Relaxed crystal structures

KNiCrF6 (P42/mmc), relaxed in PBE:
{"group": "P4_2/mmc", "cell": {"a": 5.604, "c": 7.968}, "sites": [["K", "2e", 0, 0, 0.25], ["Ni", "2c", 0, 0.5, 0], ["Cr", "2d", 0, 0.5, 0.5], ["F", "4i", 0, 0.5, 0.256], ["F", "8q", 0.2479, 0.2374, 0]]}

LiNiFeF6 (Cm), relaxed in PBE:
{"group": "Cm", "cell": {"a": 9.181, "b": 6.541, "c": 7.488, "beta": 113.53}, "sites": [["Ni", "2a", 0, 0, 0], ["Ni", "2a", 0.3398, 0, 0.8408], ["Fe", "2a", 0.6796, 0, 0.6768], ["Fe", "2a", 0.3322, 0, 0.3336], ["Li", "2a", -0.0045, 0, 0.4895], ["Li", "2a", 0.6744, 0, 0.168], ["F", "4b", 0.0004, 0.3009, 0.0009], ["F", "4b", 0.6755, 0.2979, 0.6757], ["F", "4b", 0.3374, 0.2907, 0.3372], ["F", "2a", 0.8988, 0, 0.7023], ["F", "2a", 0.7673, 0, 0.9611], ["F", "2a", 0.5674, 0, 0.3903], ["F", "2a", 0.4392, 0, 0.6358], ["F", "2a", 0.2396, 0, 0.0417], ["F", "2a", 0.1092, 0, 0.2958]]}
